Relaxed point defects in KYTe2 (R-3m)

Each is one defect in a periodic cell, named by the atoms that it adds and removes. Nearby atoms may have rearranged, and its site needn't be the most stable one. Unless it was free, the lattice is the bulk crystal's, which may come from another functional.

One interstitial H atom (HK3Te6Y3, net moment 1 μB), relaxed in r2SCAN+rVV10 with the lattice free:
13
Lattice="-6.7308 3.8876 0.0187 -13.4739 -0.0212 0.0277 -0.0212 -2.5886 8.0562" pbc="T T T"
K -11.131 3.818 0.037
K -8.978 0.012 0.064
K -6.746 3.84 0.077
H -8.417 2.248 1.914
Te -11.288 1.233 2.39
Te -6.587 1.187 2.362
Te -15.72 1.337 2.396
Y -8.971 2.575 3.979
Y -11.196 -1.31 4.146
Y -13.464 2.512 4.155
Te -13.491 -0.07 5.818
Te -8.951 0.002 5.78
Te -4.472 -0.031 5.774
